Relaxed structures: amorphous B55Si28H17 at 1.849 g/cm³

A learned potential made each cell by melting and quenching, and DFT then relaxed it at 0 K.

A cell of the glass, at a fixed density (B63H19Si32), relaxed in r2SCAN+rVV10:
114
Lattice="11.2818 0 0 0 11.2818 0 0 0 11.2818" pbc="T T T"
H 11.121 8.768 0.208
B 8.654 1.49 0.333
B 9.6 4.205 0.307
B 6.563 8.147 0.48
B 5.255 6.986 0.607
H 10.804 0.343 0.743
Si 5.954 5.096 0.698
H 7.675 7.778 0.717
B 5.963 9.76 0.897
Si 5.507 1.855 1.078
Si 11.036 7.565 1.098
B 3.668 7.85 1.097
B 10.246 1.294 1.201
B 7.457 2.484 1.226
B 10.649 3.09 1.201
B 7.909 4.199 1.159
B 4.154 9.566 1.2
Si 4.232 3.775 1.524
B 5.303 8.288 1.815
B 9.546 4.143 2.013
B 8.636 1.422 2.169
Si 1.888 7.22 2.2
B 6.839 10.628 2.182
H 7.818 0.291 2.278
B 0.165 2.102 2.375
Si 3.216 10.819 2.436
B 8.347 3.159 2.605
Si 2.012 1.425 2.757
B 11.145 3.846 2.754
Si 9.489 8.25 2.919
B 7.59 9.077 2.861
Si 5.227 0.495 3.053
B 10.145 1.063 3.094
B 6.024 8.397 3.382
B 4.279 3.657 3.526
Si 1.277 5.207 3.467
B 9.589 3.923 3.735
Si 10.529 10.38 3.749
B 6.459 10.03 3.761
B 10.774 2.548 3.932
B 9.029 2.216 3.954
Si 1.173 8.673 3.968
B 3.079 2.521 4.093
B 4.796 2.065 4.225
H 6.835 3.663 4.327
B 2.803 4.256 4.391
Si 1.716 10.838 4.439
B 9.806 6.967 4.637
B 5.708 3.484 4.688
Si 6.449 6.931 4.688
B 9.644 5.156 5.011
Si 4.618 5.25 4.956
B 0.012 5.851 4.971
B 5.672 9.012 4.99
B 0.043 7.563 5.339
H 4.568 9.204 5.418
B 3.608 1.679 5.556
B 8.352 6.582 5.619
H 3.274 0.525 5.745
Si 0.458 2.661 5.711
B 2.463 3.023 5.667
Si 7.168 10.233 5.673
B 5.225 2.195 5.884
Si 9.539 10.144 5.881
Si 8.596 2.269 5.994
B 10.895 4.5 6.213
B 9.782 8.077 6.169
H 2.148 6.497 6.301
B 5.202 3.851 6.364
Si 6.692 1.05 6.531
B 0.967 6.531 6.464
B 9.094 4.261 6.573
B 3.87 2.817 6.835
Si 10.371 1.058 6.99
B 0.141 8.076 7.013
B 7.952 5.728 7.201
B 8.45 7.414 7.254
H 0.595 9.151 7.258
H 7.641 8.265 7.466
Si 6.109 5.002 7.565
B 0.48 5.204 7.709
B 10.454 4.11 7.927
B 10.077 7.339 7.86
H 1.497 4.687 8.096
B 0.474 6.871 8.17
B 8.846 4.683 8.263
B 8.824 6.434 8.645
H 4.4 9.01 8.574
Si 6.541 1.367 8.796
Si 3.911 2.468 8.855
B 10.477 5.691 8.874
Si 10.855 2.361 9.014
H 1.222 7.238 9.03
Si 7.531 3.439 9.305
H 6.28 6.881 9.52
Si 5.231 4.319 9.656
H 8.346 6.78 9.682
B 4.641 8.85 9.732
H 7.101 9.779 9.815
Si 1.788 2.386 9.954
Si 3.427 5.678 10.243
B 5.76 7.619 10.297
Si 4.985 0.793 10.352
B 6.226 9.296 10.469
B 4.045 7.457 10.656
H 2.244 9.348 10.74
H 1.824 1.236 10.912
Si 10.862 5.616 10.916
B 4.741 10.169 10.889
H 8.297 0.514 11.03
B 9.947 2.538 10.965
B 3.362 9.026 10.999
B 8.292 3.137 11.081
Si 1.85 4.365 11.262

A cell of the glass, at a fixed density (B61H19Si31), relaxed in r2SCAN+rVV10:
111
Lattice="11.1637 0 0 0 11.1637 0 0 0 11.1637" pbc="T T T"
Si 0.866 3.012 0.011
H 10.328 2.164 0.053
B 1.648 1.165 0.191
H 10.551 0.074 0.411
H 7.929 0.788 0.431
Si 3.641 3.748 0.356
H 10.389 4.892 0.403
H 10.407 7.325 0.497
B 1.406 9.399 0.528
B 8.033 3.593 0.647
B 0.536 11.041 0.675
B 9.608 2.609 0.956
B 1.872 4.394 1.039
Si 4.613 10.678 1
B 3.132 1.115 1.093
H 3.769 2.26 1.131
B 3.194 9.009 1.125
B 8.134 1.716 1.151
H 5.72 2.212 1.234
B 9.69 4.3 1.168
Si 3.811 7.051 1.207
H 8.236 6.33 1.258
Si 5.067 5.103 1.542
B 6.747 2.632 1.659
B 8.309 5.215 1.676
B 6.84 4.349 1.936
B 1.563 0.798 1.98
B 2.193 5.892 2.077
B 0.704 10.345 2.192
B 1.899 9.034 2.34
B 9.34 1.712 2.444
B 10.273 3.185 2.483
B 2.807 4.359 2.545
B 3.324 0.381 2.669
B 9.528 4.715 2.842
B 3.489 9.733 2.768
B 7.66 1.727 2.853
B 3.725 5.797 2.871
Si 10.467 0.239 3.21
Si 0.839 2.336 3.165
Si 1.317 7.305 3.176
B 6.995 3.254 3.296
B 7.85 4.756 3.314
B 2.008 10.429 3.32
H 7.214 0.759 3.398
H 10.22 5.518 3.372
B 8.79 3.123 3.643
B 2.453 3.334 3.777
Si 3.514 1.73 4.232
H 6.109 3.259 4.205
H 7.54 5.536 4.172
Si 4.545 8.709 4.309
Si 4.65 6.392 4.472
B 0.553 1.056 4.936
Si 11.136 7.329 4.997
B 1.517 10.556 4.956
Si 2.632 7.621 5.342
Si 10.165 10.927 5.44
Si 5.364 2.325 5.512
Si 9.5 3.264 5.524
B 2.225 0.927 5.594
Si 1.842 3.857 5.598
Si 6.743 0.498 5.842
Si 10.973 5.095 5.838
B 0.059 9.192 5.881
B 1.803 9.243 6.126
Si 4.813 10.224 6.135
B 4.792 5.402 6.226
B 2.794 10.639 6.242
B 10.632 1.672 6.259
B 1.2 2.062 6.325
B 3.521 6.446 6.772
B 4.947 3.774 6.874
B 3.203 4.573 6.867
H 5.887 7.57 7.184
H 7.193 5.097 7.302
B 9.975 0.519 7.444
B 2.135 0.703 7.419
B 10.291 9.904 7.367
B 5.965 5.091 7.505
B 5.179 6.646 7.454
B 0.64 9.007 7.519
Si 8.477 3.546 7.565
H 9.309 9.269 7.657
B 2.205 9.884 7.695
Si 7.963 1.085 7.803
B 0.347 1.634 7.817
H 1.34 6.359 7.935
B 2.498 5.887 7.992
Si 10.354 5.083 8.11
Si 5.676 0.043 8.214
B 3.875 3.215 8.175
B 3.813 6.993 8.486
B 5.424 3.894 8.619
B 2.554 4.281 8.595
Si 0.093 7.388 8.639
Si 0.643 10.853 8.641
Si 3.63 1.274 8.679
Si 0.679 3.412 8.904
Si 3.52 9.001 8.929
H 6.259 3.215 9.125
B 5.111 5.712 9.096
B 3.219 5.687 9.524
B 4.019 4.175 9.593
H 5.828 6.119 9.962
B 1.533 10.807 10.464
B 3.05 0.514 10.55
H 7.739 3.772 10.67
B 3.074 9.853 10.744
Si 0.464 7.756 10.922
Si 2.07 6.079 11.109

A cell of the glass, at a fixed density (B61H19Si31), relaxed in r2SCAN+rVV10:
111
Lattice="11.1637 0 0 0 11.1637 0 0 0 11.1637" pbc="T T T"
B 3.022 5.715 0.099
B 7.472 7.155 0.072
H 10.601 3.128 0.247
B 5.26 9.108 0.22
B 7.952 10.03 0.197
Si 8.397 5.318 0.264
B 0.102 4.109 0.429
H 8.838 10.94 0.435
B 10.355 5.603 0.455
H 4.116 9.288 0.496
B 1.838 7.012 0.948
H 2.183 8.152 0.974
H 4.032 3.584 1.091
B 3.081 4.306 1.136
B 6.27 7.98 1.108
B 7.943 8.535 1.157
B 6.578 9.715 1.269
B 1.463 3.585 1.355
H 1.416 2.399 1.517
B 0.084 6.521 1.682
B 3.086 5.902 1.892
B 0.367 4.745 2.133
H 8.681 8.4 2.09
H 5.727 7.503 2.182
H 6.36 10.302 2.285
B 2.199 4.579 2.596
B 1.459 6.18 2.629
Si 8.244 4.801 2.673
Si 4.592 6.612 3.114
Si 9.863 6.567 3.225
H 1.23 9.161 3.49
Si 10.275 4.193 3.62
Si 6.525 5.603 4.157
H 0.694 0.642 4.287
Si 8.286 0.531 4.382
Si 2.737 3.881 4.366
Si 0.791 6.45 4.622
B 1.293 9.401 4.658
H 3.373 10.892 4.746
Si 8.977 9.558 4.83
Si 4.379 2.274 4.991
Si 8.507 7.258 5.022
B 10.929 3.039 5.106
B 0.848 11.018 5.18
Si 3.965 7.425 5.26
B 2.487 10.397 5.374
Si 6.302 1.066 5.493
B 1.253 3.396 5.72
Si 5.229 4.306 5.72
B 10.819 9.692 5.664
B 1.806 5.098 5.762
B 3.551 5.489 5.831
B 0.753 8.168 5.795
B 2.464 8.72 5.765
Si 9.818 1.618 5.894
H 8.056 4.393 5.856
Si 6.203 7.77 6.151
Si 6.906 10.083 6.224
B 11.009 0.17 6.512
Si 2.688 1.993 6.617
B 1.689 0.203 6.822
B 7.828 3.877 6.908
B 6.944 2.266 7.034
B 2.79 9.894 7.038
B 10.855 8.52 7.107
B 1.162 4.307 7.212
Si 9.661 6.916 7.158
B 8.686 2.429 7.347
B 2.505 5.375 7.322
H 3.924 9.981 7.394
B 1.601 8.52 7.524
B 10.169 10.142 7.501
B 6.207 3.791 7.636
B 2.699 3.674 7.995
Si 4.375 4.948 8.023
Si 7.465 6.824 8.025
Si 8.217 10.586 8.111
B 9.025 3.956 8.238
Si 10.715 4.998 8.243
B 0.244 11.128 8.204
B 7.713 1.385 8.391
B 7.468 4.818 8.351
B 1.751 10.216 8.365
B 6.076 2.27 8.586
Si 2.388 6.981 8.614
B 0.166 9.394 8.571
Si 3.917 2.118 8.704
H 5.148 9.255 8.78
B 8.987 2.435 9.117
H 2.413 10.4 9.347
B 6.446 3.792 9.431
Si 10.899 1.538 9.46
B 7.209 7.929 9.633
Si 1.92 2.803 9.668
B 5.865 9.093 9.718
B 7.528 9.656 9.713
B 8.143 3.967 9.812
B 7.357 2.337 9.901
Si 4.326 6.46 9.887
H 5.64 4.235 10.194
B 0.145 5.355 10.234
Si 10.547 8.508 10.285
B 1.645 6.229 10.363
B 5.816 7.566 10.625
B 8.537 8.527 10.633
H 5.861 0.321 10.662
B 6.312 10.403 10.806
Si 10.553 10.79 10.85
B 1.796 4.368 10.894
H 7.175 1.88 10.979
B 0.215 6.887 11.121

A cell of the glass, at a fixed density (B61H19Si31), relaxed in r2SCAN+rVV10:
111
Lattice="11.1637 0 0 0 11.1637 0 0 0 11.1637" pbc="T T T"
Si 1.48 3.614 0.003
B 7.242 1.972 0.079
Si 8.425 3.755 0.102
B 4.357 1.027 0.362
Si 2.328 1.417 0.49
H 1.657 5.986 0.464
H 2.167 9.072 0.636
B 7.8 0.215 0.741
B 5.592 2.252 0.734
Si 5.131 4.21 0.827
Si 10.543 2.929 0.901
B 6.665 9.834 0.914
H 10.624 10.088 1.022
B 4.99 10.568 1.018
H 8.932 0.153 1.112
B 0.044 7.62 1.087
B 1.392 6.655 1.427
H 6.958 8.784 1.402
B 1.616 8.509 1.534
H 4.163 9.875 1.514
B 6.853 1.605 1.743
B 10.972 9.212 1.748
Si 7.128 4.929 1.871
B 5.191 1.057 1.959
H 3.89 7.051 1.995
H 8.829 7.791 2.015
B 6.56 11.085 2.031
H 10.457 5.375 2.343
B 9.971 7.926 2.322
B 2.774 7.204 2.392
B 11.077 6.393 2.501
Si 1.537 1.414 2.707
B 10.818 2.217 2.784
H 4.188 3.978 2.793
B 1.724 5.981 3.004
B 0.994 9.585 2.984
Si 7.51 2.958 3.127
H 1.276 10.855 3.065
B 2.409 8.736 3.239
B 10.525 9.15 3.417
H 3.343 9.434 3.47
B 4.706 1.53 3.557
Si 6.69 6.442 3.744
B 9.479 2.644 3.786
B 4.243 3.206 3.776
B 10.447 7.384 3.942
Si 7.089 10.846 3.935
B 3.04 1.873 4.033
B 11.042 3.327 4.067
B 2.349 7.215 4.059
B 5.852 2.737 4.301
Si 1.483 4.501 4.27
B 0.717 6.6 4.258
B 10.29 1.266 4.392
B 0.938 8.447 4.398
Si 9.442 10.559 4.374
Si 6.551 8.652 4.48
B 5.848 1.067 4.862
Si 8.803 6.546 4.887
B 2.986 3.412 4.961
H 3.099 6.954 4.955
H 3.638 10.707 5.067
B 3.947 0.692 5.159
B 10.128 2.731 5.379
B 4.737 3.74 5.551
B 2.482 1.856 5.714
Si 5.622 5.629 5.809
B 6.232 2.495 6.008
B 8.552 4.875 6.046
Si 0.501 1.457 6.068
Si 0.7 5.929 6.443
Si 0.648 8.404 6.419
B 5.265 0.977 6.463
Si 9.724 9.558 6.488
B 3.304 3.167 6.636
Si 5.626 8.225 6.569
B 7.586 3.417 6.745
B 9.434 3.539 6.682
Si 7.946 8.128 6.706
B 3.599 1.404 6.949
B 7.113 5.128 7.038
B 10.03 5.238 7.004
B 4.861 2.589 7.133
B 8.506 6.212 7.159
Si 5.555 10.462 7.59
Si 10.679 0.083 7.773
Si 2.329 4.522 7.801
Si 1.478 10.031 7.948
B 8.633 3.018 8.174
B 10.021 4.086 8.325
B 7.135 4.025 8.416
Si 3.455 11.089 8.479
B 9.472 5.775 8.609
B 7.641 5.715 8.654
Si 0.628 3.334 8.867
Si 5.42 3.062 8.976
Si 9.119 1.279 9.065
H 10.099 6.575 9.229
B 8.599 4.399 9.348
H 7.018 6.496 9.305
B 6.242 10.878 9.444
Si 3.613 4.363 10.018
H 8.246 9.395 10.095
B 4.69 0.001 10.214
B 7.578 0.679 10.176
B 5.777 1.487 10.178
Si 0.316 1.491 10.335
H 5.276 8.653 10.298
B 7.4 10.14 10.489
B 5.703 9.723 10.622
H 10.809 7.438 11.145

A cell of the glass, at a fixed density (B63H19Si32), relaxed in r2SCAN+rVV10:
114
Lattice="11.2818 0 0 0 11.2818 0 0 0 11.2818" pbc="T T T"
B 3.628 3.899 0.055
B 9.414 10.975 0.088
B 2.07 2.883 0.266
H 2.773 10.165 0.316
B 0.489 8.998 0.494
B 10.109 9.392 0.62
H 3.835 1.214 0.743
Si 0.453 5.632 0.811
Si 7.661 0.357 0.982
Si 0.17 11.161 0.997
H 4.125 4.339 1.054
Si 9.537 4.837 1.234
Si 3.274 7.651 1.228
H 4.517 10.645 1.151
H 1.585 2.643 1.33
B 6.463 8.985 1.496
Si 7.952 6.548 1.572
Si 1.02 7.673 1.969
B 5.111 10.028 1.966
B 4.929 8.235 2.123
Si 9.418 8.417 2.245
B 6.786 10.496 2.433
B 6.519 7.57 2.65
B 7.635 9.011 2.895
B 4.294 9.322 3.389
B 10.96 7.912 3.493
H 7.324 2.427 3.602
H 8.84 4.777 3.589
H 3.12 9.447 3.588
B 5.427 10.703 3.574
B 5.146 7.79 3.823
H 5.029 0.487 3.912
H 10.3 2.116 4.136
B 6.782 8.278 4.234
H 11.224 9.148 4.25
B 6.975 10.042 4.184
H 10.827 7.075 4.337
B 8.847 4.215 4.65
B 7.797 2.713 4.657
B 5.452 9.323 4.706
H 11.077 5.073 4.926
H 3.292 0.984 5.02
B 9.707 2.607 5.049
H 7.469 7.521 5.017
Si 4.057 6.675 5.176
B 10.281 4.426 5.531
B 7.46 4.067 5.571
H 5.071 9.445 5.822
B 8.301 1.521 5.887
Si 11.212 9.393 5.881
Si 7.727 10.854 5.861
B 3.171 1.505 6.083
B 6.908 2.627 6.196
B 8.65 5.128 6.366
B 10.917 3.109 6.546
Si 3.813 4.827 6.521
Si 8.02 7.131 6.614
B 9.775 1.757 6.675
Si 4.932 2.668 6.682
Si 1.529 2.267 6.907
Si 3.058 7.905 6.938
Si 9.124 9.183 6.936
Si 11.232 0.346 6.988
B 4.78 6.869 7.101
B 7.299 4.052 7.224
B 10.267 4.525 7.3
Si 0.761 7.78 7.359
B 8.219 2.332 7.592
B 6.297 7.482 7.57
H 6.337 4.572 7.717
Si 6.241 10.791 7.707
Si 4.123 0.61 7.783
B 9.93 2.961 7.994
B 8.71 4.274 8.075
Si 0.232 5.672 8.324
Si 3.136 9.833 8.258
B 3.251 4.485 8.49
B 4.307 3.102 8.629
B 6.004 8.916 8.596
B 2.277 2.878 8.703
B 5.025 7.514 8.653
Si 7.699 0.884 8.945
B 0.24 9.05 8.866
B 9.864 9.503 8.884
B 11.177 10.873 8.877
B 1.688 4.581 9.203
B 3.623 1.716 9.42
B 1.511 10.126 9.356
B 4.424 8.878 9.504
H 6.871 9.104 9.485
B 9.262 11.016 9.628
B 4.524 4.444 9.765
Si 10.511 2.539 9.889
Si 8.446 5.223 9.896
Si 5.758 5.987 9.926
B 3.028 5.368 10.043
B 1.097 3.222 10.118
B 1.041 0.293 10.234
B 2.031 1.721 10.182
Si 2.953 7.442 10.223
B 1.259 8.658 10.237
B 10.612 0.609 10.333
B 4.808 2.772 10.305
Si 10.454 6.463 10.277
B 10.609 8.459 10.362
H 4.726 9.402 10.536
B 9.05 9.509 10.493
Si 6.681 1.942 10.799
B 7.248 6.59 10.935
B 1.812 4.538 11.009
Si 7.392 8.533 10.973
Si 8.674 3.222 11.141
B 1.702 10.116 11.065
B 3.51 1.968 11.166

A cell of the glass, at a fixed density (B62H20Si32), relaxed in r2SCAN+rVV10:
114
Lattice="11.2587 0 0 0 11.2587 0 0 0 11.2587" pbc="T T T"
H 8.698 4.115 0.027
B 8.041 10.705 0.108
B 1.862 9.346 0.21
B 4.373 0.144 0.296
Si 1.642 5.17 0.385
H 9.303 1.595 0.569
Si 11.12 9.606 0.656
Si 5.472 5.149 0.884
H 11.099 5.841 0.906
B 8.721 4.616 1.113
B 3.5 8.289 1.249
B 5.114 9.787 1.227
B 2.915 0.634 1.325
B 8.483 6.39 1.318
B 1.697 10.611 1.313
Si 3.476 6.237 1.4
H 2.708 1.798 1.501
B 10.056 5.648 1.638
Si 0.069 0.617 1.676
Si 7.03 10.223 1.783
B 7.246 5.211 1.936
B 2.334 9.196 2.138
B 4.331 11.165 2.102
H 10.661 3.208 2.173
B 9.862 4.073 2.393
H 7.637 2.697 2.541
B 8.122 3.791 2.592
H 5.035 0.624 2.75
B 9.431 6.896 2.726
Si 10.369 8.65 2.683
B 3.961 9.514 2.653
B 2.727 10.777 2.715
B 7.677 6.637 2.918
B 10.307 5.494 3.363
Si 1.279 8.386 3.622
B 10.889 0.372 3.662
B 7.502 5.027 3.697
H 0.165 5.682 3.712
B 9.685 10.294 3.795
H 3.065 4.76 3.906
Si 6.786 8.231 3.921
Si 7.725 10.48 3.926
B 9.122 4.331 3.993
B 8.838 6.084 4.204
B 11.181 9.906 4.283
Si 1.563 11.142 4.335
H 10.532 1.286 4.357
H 6.601 4.787 4.422
Si 4.552 8.867 4.59
H 9.334 3.612 4.921
B 3.032 4.51 5.077
H 4.605 2.45 5.192
H 0.46 4.984 5.247
H 5.137 5.592 5.205
H 6.967 1.89 5.351
Si 2.581 7.613 5.481
Si 8.413 7.579 5.568
B 2.219 3.21 5.743
Si 6.988 0.474 5.818
B 4.038 3.181 5.948
B 1.381 4.627 5.874
B 4.421 5.015 5.954
Si 10.063 9.226 5.968
Si 4.746 10.845 6.118
B 2.802 5.767 6.422
Si 2.453 0.295 6.522
Si 0.847 8.321 6.915
B 2.685 2.289 7.003
B 1.192 3.361 7.07
H 10.285 1.432 7.189
H 0.147 2.824 7.188
H 6.341 3.887 7.248
B 5.162 4.07 7.265
B 8.071 0.197 7.584
B 1.453 5.021 7.572
B 4.428 5.635 7.625
Si 7.336 8.03 7.636
B 9.43 10.32 7.568
B 4.149 2.648 7.756
B 9.767 0.708 7.969
Si 1.304 10.158 8.223
Si 0.275 6.506 8.323
Si 4.923 0.777 8.391
B 2.384 3.611 8.444
B 2.877 5.401 8.388
Si 5.203 7.379 8.428
B 7.796 9.841 8.494
B 4.186 4.23 8.675
B 10.664 10.674 8.726
B 6.912 0.264 8.82
H 8.325 2.576 8.95
Si 9.395 7.315 8.931
B 9.514 9.34 9.046
B 8.483 1.407 9.131
B 4.181 9.036 9.619
B 10.26 0.784 9.727
B 2.555 9.82 9.785
B 3.966 10.867 9.85
Si 2.159 6.609 9.9
B 6.864 10.369 10.15
B 8.332 9.367 10.302
Si 2.046 3.222 10.421
B 7.336 0.776 10.465
Si 4.481 3.667 10.601
Si 5.859 6.914 10.644
B 9.798 10.461 10.576
Si 0.77 1.321 10.728
B 2.984 8.294 10.652
B 5.279 9.981 10.667
Si 5.542 1.601 10.83
B 9.023 0.871 10.905
Si 8.116 7.412 10.891
B 2.427 11.201 10.959
B 4.704 8.46 11.241
